Relaxed surfaces of Ti9C2N4 (P-3c1)

Miller indices refer to the conventional cell with roughly a = 5.2 Å, c = 14.6 Å. A slab's termination, or an adsorbate's site, needn't be the most stable one. Unless it was free, the lattice is the bulk crystal's, which may come from another functional.

A (01-14) slab (16 C, 32 N and 72 Ti atoms), relaxed in r2SCAN:
120
Lattice="5.211 0 0 0 23.1702 0 0 0 26.0321" pbc="T T F"
Ti 3.595 5.884 7.491
Ti 1.535 17.53 7.494
Ti 1.628 2.165 7.562
C 5.133 1.411 8.213
N 5.199 5.321 8.283
N 5.187 16.814 8.263
Ti 0.68 7.325 8.433
N 5.156 9.16 8.446
C 0.159 12.947 8.446
Ti 4.538 18.913 8.409
N 0.106 20.736 8.424
Ti 0.833 22.622 8.425
Ti 4.358 3.37 8.481
Ti 4.517 11.057 8.472
Ti 0.898 14.883 8.452
C 2.587 6.689 9.005
C 2.615 18.236 9.008
N 2.699 10.521 9.107
N 2.623 14.331 9.15
N 2.573 22.049 9.144
N 2.569 2.73 9.159
Ti 1.73 4.656 9.211
Ti 3.438 16.229 9.204
Ti 3.369 0.745 9.263
Ti 3.454 8.592 9.309
Ti 1.891 12.376 9.318
Ti 1.773 20.131 9.328
Ti 0.897 1.931 10.248
Ti 4.27 5.819 10.222
Ti 1.017 9.688 10.174
Ti 4.28 13.545 10.152
Ti 0.925 17.376 10.215
Ti 4.237 21.239 10.165
Ti 3.472 18.519 11.046
Ti 3.427 3.04 11.083
Ti 1.734 6.951 11.053
Ti 3.482 10.809 11.139
Ti 1.757 14.645 11.119
Ti 1.745 22.366 11.139
N 2.584 1.104 11.213
C 2.59 4.998 11.184
N 2.626 8.859 11.206
N 2.616 12.714 11.229
C 2.62 16.566 11.181
N 2.599 20.419 11.215
N 5.194 2.412 12.012
N 0.001 6.279 11.99
C 0.029 10.136 11.991
N 0.009 13.983 11.982
N 5.205 17.845 11.985
C 5.183 21.71 11.984
Ti 4.339 0.459 12.124
Ti 0.812 4.316 12.081
Ti 4.366 8.172 12.092
Ti 0.865 12.051 12.136
Ti 4.393 15.892 12.084
Ti 0.846 19.739 12.086
Ti 1.666 1.566 13.023
Ti 3.545 5.466 13.009
Ti 1.716 9.32 13.018
Ti 3.557 13.159 13.013
Ti 1.654 17.043 13.019
Ti 3.495 20.881 13.014
Ti 0.872 6.573 13.908
Ti 4.365 10.463 13.946
Ti 0.818 14.31 13.948
Ti 4.346 18.151 13.896
Ti 0.845 22.029 13.94
N 5.21 0.753 14.042
Ti 4.399 2.716 13.951
N 0.017 4.62 14.02
C 0.028 8.492 14.048
N 0.006 12.356 14.048
C 5.182 20.066 14.041
N 5.202 16.219 14.05
C 2.621 2.034 14.849
N 2.627 5.928 14.819
N 2.612 9.783 14.817
N 2.595 17.488 14.803
N 2.585 21.342 14.826
Ti 1.784 3.991 14.949
Ti 3.466 7.836 14.893
C 2.591 13.635 14.851
Ti 3.454 15.556 14.913
Ti 1.729 19.392 14.893
Ti 3.477 0.08 14.98
Ti 1.739 11.683 14.986
Ti 0.941 1.213 15.81
Ti 4.313 5.1 15.784
Ti 4.286 12.826 15.817
Ti 0.974 8.963 15.867
Ti 0.931 16.657 15.88
Ti 4.194 20.514 15.858
Ti 3.438 10.071 16.704
Ti 3.32 17.825 16.714
Ti 1.757 21.61 16.723
Ti 3.481 2.376 16.821
Ti 1.842 6.287 16.769
Ti 1.773 13.973 16.828
N 2.642 4.302 16.873
N 2.638 8.153 16.888
N 2.588 15.871 16.883
N 2.512 19.681 16.925
C 2.624 0.342 17.027
C 2.596 11.966 17.024
Ti 0.853 3.662 17.551
Ti 4.378 7.579 17.607
N 5.105 9.466 17.608
Ti 0.672 11.289 17.623
Ti 4.313 15.319 17.58
C 5.052 17.254 17.586
Ti 0.694 19.145 17.56
N 0.055 21.041 17.586
Ti 4.531 22.877 17.599
N 0.012 1.71 17.749
C 0.078 5.62 17.819
N 0.023 13.388 17.769
Ti 1.615 1.147 18.541
Ti 3.583 4.867 18.47
Ti 3.676 12.671 18.538

A (11-22) slab (20 C, 40 N and 90 Ti atoms), relaxed in r2SCAN:
150
Lattice="9.0257 0 0 0 15.4325 0 0 0 27.7124" pbc="T T F"
N 2.852 9.107 7.759
Ti 7.327 12.625 7.865
Ti 1.42 12.785 7.947
N 5.939 11.248 7.974
C 8.919 11.411 7.997
Ti 4.574 12.775 8.008
C 4.406 3.764 8.529
Ti 2.937 7.449 8.606
Ti 4.47 9.924 8.578
Ti 7.451 9.974 8.587
Ti 1.415 10.083 8.551
Ti 8.93 7.25 8.691
Ti 6.125 7.378 8.721
N 7.505 5.841 8.784
N 1.462 6 8.845
N 2.994 13.575 8.843
N 5.976 13.784 8.921
Ti 1.444 1.853 9.445
Ti 6.059 4.528 9.414
Ti 9.017 4.606 9.408
Ti 2.892 4.655 9.391
C 0.002 0.384 9.543
Ti 7.616 1.97 9.5
Ti 4.487 2.051 9.492
N 3.02 0.681 9.731
C 4.524 8.093 9.712
N 7.507 8.294 9.805
Ti 1.585 14.553 10.107
Ti 4.435 14.616 10.06
Ti 2.904 11.913 10.175
Ti 6.006 11.907 10.181
Ti 0.032 11.974 10.209
Ti 7.491 14.517 10.183
N 6.065 2.701 10.539
N 1.478 10.396 10.547
C 0.002 2.897 10.605
C 4.466 10.569 10.638
Ti 1.56 6.538 11.032
Ti 7.533 6.51 10.996
Ti 3.02 9.064 11.005
Ti 5.967 9.076 11.017
Ti 9.012 9.059 11.026
Ti 4.473 6.48 11.053
N 3.002 4.982 11.376
N 7.508 12.697 11.361
N 1.498 12.893 11.436
N 6.004 5.151 11.454
Ti 6.004 1.047 11.824
Ti 0.029 1.082 11.791
Ti 3.048 1.08 11.828
Ti 4.551 3.646 11.764
Ti 7.45 3.651 11.823
Ti 1.524 3.604 11.857
C 4.508 14.967 12.137
C 0.01 7.254 12.214
N 7.527 15.152 12.213
N 3.007 7.448 12.275
Ti 1.509 11.084 12.559
Ti 7.447 11.054 12.638
Ti 6.072 13.643 12.591
Ti 8.978 13.674 12.557
Ti 4.558 11.049 12.683
Ti 2.998 13.625 12.673
N 1.509 1.821 13.003
N 6.006 9.542 13.031
C 4.514 2.029 13.082
C 0 9.749 13.091
Ti 2.985 5.671 13.392
Ti 1.466 8.215 13.449
Ti 7.555 8.211 13.439
Ti 6.095 5.63 13.473
Ti 8.975 5.622 13.513
Ti 4.509 8.186 13.504
N 7.518 4.097 13.838
N 2.989 11.808 13.812
N 1.508 4.297 13.874
N 6.037 12.019 13.9
Ti 4.516 0.208 14.208
Ti 0.051 2.772 14.199
Ti 2.931 2.764 14.239
Ti 1.47 0.183 14.274
Ti 7.56 0.18 14.263
Ti 6.04 2.723 14.321
C 4.511 6.365 14.631
C 0 14.077 14.622
N 7.517 6.573 14.71
N 3.02 14.285 14.682
Ti 6.028 10.202 15.039
Ti 4.468 12.778 15.03
Ti 2.954 10.184 15.121
Ti 1.579 12.772 15.075
Ti 0.048 10.153 15.156
Ti 7.517 12.743 15.153
N 6.019 0.946 15.438
C 9.016 1.14 15.499
N 1.498 8.675 15.499
C 4.518 8.859 15.575
Ti 1.576 4.743 15.89
Ti 4.474 4.748 15.948
Ti 7.502 4.79 15.855
Ti 3.022 7.347 15.888
Ti 5.977 7.314 15.885
Ti 8.997 7.312 15.922
N 3.022 3.243 16.258
N 6.024 3.412 16.336
N 7.528 10.934 16.277
N 1.518 11.13 16.351
Ti 1.493 1.884 16.717
Ti 4.553 1.915 16.66
Ti 7.466 1.856 16.68
Ti 0.014 14.768 16.686
Ti 3.059 14.75 16.696
Ti 6.006 14.762 16.708
C 9.024 5.497 17.108
C 4.559 13.258 17.075
N 2.961 5.693 17.173
N 7.547 13.43 17.165
Ti 1.535 9.31 17.529
Ti 3.02 11.92 17.531
Ti 6.122 11.914 17.537
Ti 8.994 11.853 17.504
Ti 7.44 9.274 17.605
Ti 4.59 9.211 17.652
N 1.518 0.1 17.907
C 4.501 0.302 18.001
N 6.006 7.714 17.981
Ti 4.539 6.343 18.221
Ti 1.409 6.424 18.212
C 9.023 8.011 18.17
Ti 6.134 3.739 18.321
Ti 0.009 3.789 18.305
Ti 2.966 3.866 18.298
Ti 7.582 6.542 18.268
N 3.05 10.043 18.791
N 7.564 2.394 18.867
N 1.52 2.554 18.928
N 6.031 10.251 18.869
Ti 2.901 1.017 18.992
Ti 0.095 1.145 19.022
Ti 6.088 0.946 19.106
Ti 1.575 13.852 19.125
Ti 4.555 13.903 19.134
C 4.619 4.631 19.183
Ti 7.611 13.744 19.161
Ti 4.452 11.051 19.705
C 0.107 12.415 19.715
N 3.087 12.579 19.738
Ti 7.606 11.042 19.765
Ti 1.698 11.202 19.847
N 6.174 14.72 19.954

A (01-14) slab (16 C, 32 N and 72 Ti atoms), relaxed in r2SCAN with the first 48 atoms held:
120
Lattice="5.211 0 0 0 23.1702 0 0 0 25.1326" pbc="T T F"
C 0 1.443 10.324
N 0 5.317 10.308
N 0 9.174 10.313
C 0 13.028 10.324
N 0 16.902 10.308
N 0 20.76 10.313
N 2.605 2.752 11.096
C 2.605 6.627 11.08
N 2.605 10.48 11.091
N 2.605 14.337 11.096
C 2.605 18.212 11.08
N 2.605 22.065 11.091
Ti 3.42 0.803 11.199
Ti 1.757 4.647 11.195
Ti 3.457 8.534 11.225
Ti 1.791 12.388 11.199
Ti 3.454 16.233 11.195
Ti 1.754 20.119 11.225
Ti 0.939 1.953 12.124
Ti 4.303 5.793 12.117
Ti 0.939 9.632 12.109
Ti 4.272 13.538 12.124
Ti 0.908 17.378 12.117
Ti 4.272 21.218 12.109
Ti 3.457 3.051 13.008
Ti 1.757 6.938 13.038
Ti 3.42 10.782 13.034
Ti 1.754 14.637 13.008
Ti 3.454 18.523 13.038
Ti 1.791 22.367 13.034
N 2.605 1.105 13.143
N 2.605 8.833 13.137
N 2.605 12.69 13.143
N 2.605 20.418 13.137
C 2.605 4.959 13.153
C 2.605 16.544 13.153
N 0 2.411 13.92
N 0 6.268 13.925
C 0 10.142 13.909
N 0 13.996 13.92
N 0 17.853 13.925
C 0 21.727 13.909
Ti 0.814 4.319 14.028
Ti 4.362 8.163 14.024
Ti 4.397 15.904 14.028
Ti 0.849 19.748 14.024
Ti 4.359 0.464 14.054
Ti 0.852 12.049 14.054
N 2.717 1.682 7.539
Ti 3.298 3.634 7.538
N 2.494 13.267 7.539
Ti 1.913 15.219 7.538
N 2.521 5.544 7.559
Ti 1.895 7.495 7.588
C 2.701 9.426 7.565
Ti 3.368 11.424 7.581
N 2.69 17.129 7.559
Ti 3.316 19.08 7.588
C 2.51 21.011 7.565
Ti 1.843 23.009 7.581
C 5.171 3.141 8.157
N 0.066 6.987 8.197
N 5.158 10.857 8.216
C 0.04 14.726 8.157
N 5.145 18.572 8.197
N 0.053 22.442 8.216
Ti 4.406 1.136 8.4
Ti 0.819 5.026 8.421
Ti 4.473 8.882 8.38
Ti 0.805 12.721 8.4
Ti 4.392 16.611 8.421
Ti 0.738 20.467 8.38
Ti 3.585 6.121 9.247
Ti 1.626 17.707 9.247
Ti 1.656 2.28 9.262
Ti 1.632 10.045 9.255
Ti 3.555 13.865 9.262
Ti 3.579 21.63 9.255
Ti 4.345 3.417 10.224
Ti 0.839 7.272 10.224
Ti 4.346 11.118 10.217
Ti 0.866 15.002 10.224
Ti 4.372 18.857 10.224
Ti 0.865 22.703 10.217
Ti 1.666 1.569 14.912
Ti 3.548 5.46 14.908
Ti 1.69 9.306 14.9
Ti 3.545 13.154 14.912
Ti 1.663 17.045 14.908
Ti 3.521 20.891 14.9
Ti 4.384 2.725 15.881
Ti 0.839 6.568 15.89
Ti 4.363 10.455 15.894
Ti 0.827 14.31 15.881
Ti 4.372 18.153 15.89
Ti 0.848 22.041 15.894
N 5.209 0.765 15.982
N 5.193 4.621 15.977
C 0.006 8.482 16.004
N 0.002 12.35 15.982
N 0.018 16.206 15.977
C 5.205 20.067 16.004
Ti 3.447 0.098 16.666
Ti 1.75 3.957 16.674
Ti 3.411 7.826 16.69
Ti 1.764 11.683 16.666
Ti 3.461 15.542 16.674
Ti 1.8 19.411 16.69
N 2.567 5.863 16.876
N 2.634 9.743 16.885
N 2.644 17.448 16.876
N 2.577 21.328 16.885
C 2.661 2.023 16.969
C 2.55 13.608 16.969
Ti 0.914 1.388 17.607
Ti 4.202 5.166 17.564
Ti 0.988 9.093 17.614
Ti 4.297 12.973 17.607
Ti 1.009 16.751 17.564
Ti 4.223 20.678 17.614

A (11-20) slab (16 C, 32 N and 72 Ti atoms), relaxed in r2SCAN:
120
Lattice="9.0257 0 0 0 14.5261 0 0 0 24.3948" pbc="T T F"
Ti 5.903 3.544 7.605
Ti 3.122 3.72 7.605
Ti 3.029 8.4 7.648
Ti 6.179 8.556 7.628
Ti 2.846 13.233 7.628
Ti 5.997 13.389 7.648
Ti 0 3.632 7.675
Ti 8.915 8.383 7.702
Ti 0.11 13.406 7.702
C 4.506 2.233 8.144
C 4.52 5.03 8.144
N 1.493 0.141 8.239
N 7.503 2.556 8.223
N 1.522 4.707 8.223
N 7.532 7.122 8.239
C 4.554 9.579 8.182
N 7.546 9.816 8.199
N 1.48 11.973 8.199
C 4.471 12.21 8.182
N 1.465 7.359 8.265
N 7.561 14.43 8.265
Ti 6.109 1.207 9.121
Ti 8.972 1.276 9.064
Ti 0.054 5.987 9.064
Ti 2.916 6.056 9.121
Ti 3.02 10.837 9.054
Ti 6.006 10.952 9.054
Ti 2.99 1.213 9.214
Ti 6.036 6.05 9.214
Ti 0 10.895 9.196
Ti 4.513 3.632 10.023
Ti 4.444 8.445 10.047
Ti 1.586 8.506 10.045
Ti 7.504 8.482 10.044
Ti 1.521 13.307 10.044
Ti 4.582 13.344 10.047
Ti 7.44 13.283 10.045
Ti 1.466 3.6 10.052
Ti 7.56 3.663 10.052
N 6.031 0.111 10.911
C 9.016 2.305 10.913
N 3.022 2.506 10.891
N 6.004 4.757 10.891
C 0.01 4.958 10.913
N 2.995 7.152 10.911
N 6.011 7.362 10.901
C 0.008 9.588 10.909
N 3.03 9.789 10.878
N 5.995 12 10.878
C 9.018 12.201 10.909
N 3.015 14.427 10.901
Ti 1.567 1.209 11.747
Ti 4.471 1.225 11.706
Ti 4.554 6.038 11.706
Ti 7.458 6.054 11.747
Ti 1.488 10.906 11.735
Ti 7.537 10.883 11.735
Ti 7.504 1.224 11.829
Ti 1.522 6.039 11.829
Ti 4.513 10.895 11.781
Ti 0 3.632 12.614
Ti 2.991 8.487 12.566
Ti 6.08 8.472 12.648
Ti 2.945 13.317 12.648
Ti 6.035 13.302 12.566
Ti 3.024 3.62 12.66
Ti 6.001 3.643 12.66
Ti 8.984 8.488 12.688
Ti 0.041 13.301 12.688
N 1.498 0.099 13.493
C 4.521 2.325 13.485
N 7.543 2.526 13.517
N 1.483 4.737 13.517
C 4.505 4.938 13.485
N 7.527 7.164 13.493
N 1.518 7.374 13.484
C 4.503 9.568 13.481
N 7.535 9.769 13.504
N 1.491 12.02 13.504
C 4.522 12.221 13.481
N 7.507 14.415 13.484
Ti 6.099 1.243 14.349
Ti 8.956 1.182 14.348
Ti 2.927 6.02 14.349
Ti 0.069 6.081 14.348
Ti 3.047 10.926 14.343
Ti 5.979 10.863 14.343
Ti 2.991 1.219 14.351
Ti 6.034 6.044 14.351
Ti 0 10.895 14.371
Ti 4.513 3.632 15.199
Ti 7.503 8.476 15.181
Ti 1.523 13.313 15.181
Ti 7.532 3.574 15.341
Ti 1.493 3.689 15.341
Ti 1.596 8.47 15.274
Ti 4.459 8.539 15.331
Ti 4.566 13.25 15.331
Ti 7.429 13.319 15.274
N 5.977 0.096 16.13
N 3.048 7.167 16.13
C 0.041 2.316 16.213
N 3.033 2.553 16.196
N 5.993 4.71 16.196
C 8.984 4.947 16.213
N 6.006 7.404 16.156
N 2.99 9.819 16.172
N 6.035 11.97 16.172
N 3.02 14.385 16.156
C 9.019 9.496 16.251
C 0.007 12.293 16.251
Ti 4.403 1.12 16.693
Ti 7.542 1.137 16.747
Ti 1.484 6.126 16.747
Ti 4.623 6.143 16.693
Ti 4.513 10.895 16.72
Ti 1.667 1.293 16.767
Ti 7.359 5.97 16.767
Ti 1.39 10.807 16.79
Ti 7.635 10.983 16.79

A (11-21) slab (16 C, 32 N and 72 Ti atoms), relaxed in r2SCAN with the first 48 atoms held:
120
Lattice="9.0257 0 0 4.5128 14.7579 0 0 0 25.5248" pbc="T T F"
Ti 4.513 1.895 10.801
Ti 1.47 1.884 10.86
Ti 7.556 1.884 10.86
N 7.521 12.813 11.035
N 10.53 13.023 11.073
Ti 3.043 9.194 11.248
Ti 5.983 9.194 11.248
Ti 9.026 9.183 11.307
C 9.026 0.425 11.46
N 3.009 0.641 11.499
Ti 7.5 6.674 11.627
Ti 4.462 6.652 11.75
Ti 10.602 6.658 11.713
N 6.017 2.828 11.891
C 9.026 3.044 11.93
Ti 6.089 13.967 12.108
Ti 8.975 13.973 12.071
Ti 12.012 13.951 12.194
N 3.009 5.204 12.318
N 6.017 5.414 12.355
Ti 10.552 11.425 12.479
Ti 4.563 11.403 12.602
Ti 7.449 11.409 12.565
C 9.026 7.574 12.743
N 3.009 7.79 12.781
Ti 4.563 3.966 12.923
Ti 1.526 3.944 13.046
Ti 7.449 3.959 12.96
N 6.017 9.977 13.174
C 9.026 10.193 13.212
Ti 3.043 1.424 13.424
Ti 5.983 1.424 13.424
Ti 9.026 1.435 13.366
N 12.034 12.353 13.6
N 6.017 12.563 13.637
Ti 7.556 8.734 13.813
Ti 10.495 8.734 13.813
Ti 4.513 8.723 13.872
C 9.026 14.723 14.025
N 7.521 0.181 14.064
Ti 2.987 6.214 14.192
Ti 6.089 6.198 14.277
Ti 8.975 6.192 14.314
N 1.504 2.368 14.456
C 4.513 2.584 14.495
Ti 4.462 13.513 14.635
Ti 10.602 13.507 14.672
Ti 7.5 13.491 14.758
Ti 7.35 12.189 7.59
Ti 10.471 12.333 7.64
Ti 4.599 12.362 7.699
N 5.957 10.847 7.909
C 8.935 11.004 7.92
N 2.873 8.696 8.044
Ti 5.902 2.222 8.433
N 12.036 13.267 8.409
Ti 9.027 2.302 8.525
Ti 3.116 2.414 8.466
N 5.99 13.495 8.458
C 4.491 0.842 8.72
Ti 4.489 9.634 8.718
Ti 7.462 9.681 8.718
Ti 10.458 9.775 8.685
N 7.502 1.134 8.859
N 1.521 3.286 9.246
C 4.526 3.608 9.223
Ti 2.952 7.213 9.182
Ti 8.94 7.018 9.308
Ti 6.125 7.125 9.282
Ti 10.604 14.412 9.496
Ti 4.444 14.483 9.464
Ti 7.49 14.408 9.602
N 7.55 5.628 9.66
N 10.525 5.909 9.739
Ti 6.026 11.852 9.99
Ti 9.071 11.907 10.011
Ti 11.943 11.853 9.986
C 4.549 8.018 10.147
N 7.517 8.241 10.191
Ti 9.094 4.415 10.29
Ti 2.929 4.459 10.355
Ti 6.047 4.422 10.456
N 10.515 10.423 10.601
C 4.49 10.615 10.649
N 7.55 4.764 14.876
N 10.537 4.964 14.896
Ti 6.045 10.948 15.073
Ti 9.077 10.883 15.205
Ti 11.941 10.948 15.171
C 4.499 7.14 15.327
N 7.477 7.338 15.374
Ti 2.949 3.475 15.518
Ti 6.04 3.526 15.549
Ti 9.103 3.519 15.538
N 10.516 9.474 15.8
Ti 4.522 0.975 15.943
C 4.502 9.794 15.933
Ti 7.547 0.91 16.043
Ti 1.511 1.002 16.069
N 10.496 12.091 16.244
Ti 5.918 8.245 16.271
Ti 9.048 8.18 16.274
Ti 3.067 8.369 16.294
N 7.527 11.835 16.254
C 4.555 14.278 16.686
Ti 10.659 5.628 16.802
Ti 4.569 5.69 16.795
Ti 7.518 5.745 16.78
N 7.556 14.497 16.761
Ti 8.926 12.987 16.984
Ti 12.063 13.02 17.011
N 6.014 1.886 17.109
Ti 6.165 13.165 17.075
C 9.039 2.093 17.179
C 9.165 6.678 17.512
N 3.107 4.408 17.553
N 6.076 4.531 17.617
Ti 7.405 2.998 17.895
Ti 1.56 3.136 17.906
Ti 4.642 3.211 17.877

A (01-15) slab (20 C, 40 N and 90 Ti atoms), relaxed in r2SCAN:
150
Lattice="5.211 0 0 -2.6055 26.8355 0 0 0 26.7463" pbc="T T F"
Ti 0.864 6.884 7.552
N 2.831 14.16 7.578
Ti 1.012 24.848 7.633
Ti 3.526 15.934 7.66
C 0.135 5.108 7.801
C 2.628 10.436 8.003
Ti 1.939 12.376 7.951
Ti -0.904 21.015 8.048
Ti 4.51 3.217 8.072
N -0.059 1.336 8.233
N 2.567 6.579 8.317
Ti 3.334 8.491 8.406
Ti 0.835 17.562 8.382
Ti -1.92 26.35 8.413
N 2.621 24.334 8.463
N 2.699 2.748 8.76
Ti 1.875 4.58 8.8
Ti -0.883 13.521 8.819
C 2.53 20.502 8.751
Ti 1.75 22.437 8.859
N -0.042 7.925 9.002
C -0.015 25.782 9.065
Ti 3.458 0.858 9.169
Ti 0.941 9.722 9.175
N 2.537 16.722 9.176
Ti -1.741 18.615 9.169
Ti 4.234 5.951 9.441
Ti 1.769 14.739 9.417
Ti -0.855 23.796 9.475
N -0.023 21.879 9.597
N 2.63 12.834 9.799
Ti 1.001 2.038 9.91
Ti 3.441 10.949 9.897
N 0.014 18.05 10.048
Ti 0.821 19.957 9.954
C 2.582 8.971 10.24
Ti 1.649 7.083 10.259
Ti -0.86 16.1 10.323
Ti 1.671 25.045 10.358
C 0.027 14.215 10.464
N 2.603 5.191 10.61
Ti 3.467 3.257 10.746
N 0.001 10.359 10.837
Ti 0.857 12.248 10.752
Ti -1.685 21.19 10.758
N 2.619 1.332 11.023
Ti -0.79 8.424 11.079
Ti 1.674 17.283 11.108
Ti -0.871 26.255 11.073
N -0.023 6.473 11.265
C -0.016 24.327 11.398
Ti 0.84 22.383 11.499
Ti 0.854 4.587 11.604
Ti 3.525 13.479 11.561
C 0.015 2.677 11.667
N -0.006 20.472 11.837
Ti -0.824 18.543 11.906
Ti 4.36 0.737 11.984
Ti 1.661 9.655 11.967
N 2.603 25.686 12.075
N -0.001 16.615 12.214
Ti 3.542 5.788 12.341
Ti 0.852 14.729 12.338
Ti -1.796 23.744 12.363
N 2.603 21.843 12.48
Ti -0.864 10.84 12.706
C 0.007 12.759 12.665
Ti 1.7 1.965 12.778
Ti 1.757 19.908 12.796
C 2.596 17.992 12.85
N -0.012 8.935 13.04
Ti 0.806 7.028 13.156
Ti 3.459 16.038 13.179
Ti 0.932 24.986 13.173
N 2.61 14.153 13.277
N -0.004 5.093 13.47
Ti 4.358 3.209 13.567
Ti 1.8 12.218 13.59
Ti -0.932 21.096 13.573
N 2.617 10.311 13.706
C 0.009 1.254 13.896
Ti 3.469 8.406 14.04
Ti 0.905 17.282 13.969
Ti -1.757 26.174 13.951
C 2.599 6.487 14.081
N 2.607 24.239 14.266
Ti 1.754 4.518 14.408
Ti -0.936 13.458 14.406
Ti 1.796 22.338 14.383
N 2.607 2.631 14.532
N 2.608 20.396 14.671
Ti 3.43 0.704 14.84
Ti 0.944 9.592 14.779
Ti -1.754 18.51 14.762
N 0.006 25.61 14.909
Ti 1.751 14.66 15.142
C 2.591 16.57 15.079
Ti 4.292 5.767 15.186
Ti -0.84 23.699 15.247
C 0.016 21.755 15.348
N 2.629 12.774 15.482
Ti 0.931 1.963 15.639
Ti 3.395 10.823 15.667
N -0.014 17.914 15.723
Ti 0.871 19.827 15.673
N 2.605 8.887 15.909
Ti 1.749 6.998 15.994
Ti -0.862 15.989 16.001
Ti 1.685 24.892 15.988
N 0.002 14.056 16.136
C 2.578 5.032 16.283
Ti 3.466 3.147 16.423
Ti -1.671 21.038 16.389
C 0.024 10.275 16.506
Ti 0.956 12.164 16.487
N 2.591 1.196 16.699
Ti 4.375 8.298 16.85
Ti 1.604 17.208 16.836
Ti -0.821 26.125 16.793
N -0.025 6.412 16.947
N 0.023 24.203 17.15
Ti 0.836 4.508 17.33
Ti 3.582 13.295 17.305
Ti 0.855 22.286 17.271
Ti 4.347 0.631 17.577
N 0.068 2.525 17.571
Ti 1.664 9.525 17.571
Ti -0.852 18.389 17.577
N 2.648 11.322 17.744
C 0.015 20.3 17.681
Ti 3.488 5.726 17.927
Ti 0.73 14.666 17.946
Ti -1.75 23.645 17.887
N -0.093 16.499 17.986
C 2.681 25.58 17.996
Ti -0.729 10.755 18.341
Ti 1.92 19.732 18.333
N 2.59 21.748 18.283
Ti 1.771 1.685 18.364
N 0.039 12.668 18.429
N 2.664 17.911 18.513
C -0.022 8.811 18.743
Ti 3.307 16.03 18.674
Ti 0.904 25.067 18.698
Ti 0.666 6.87 18.795
C 2.47 14.138 18.945
Ti 4.291 3.313 19.086
Ti -1.012 21.234 19.114
N -0.226 5.086 19.169
Ti 1.742 12.363 19.194
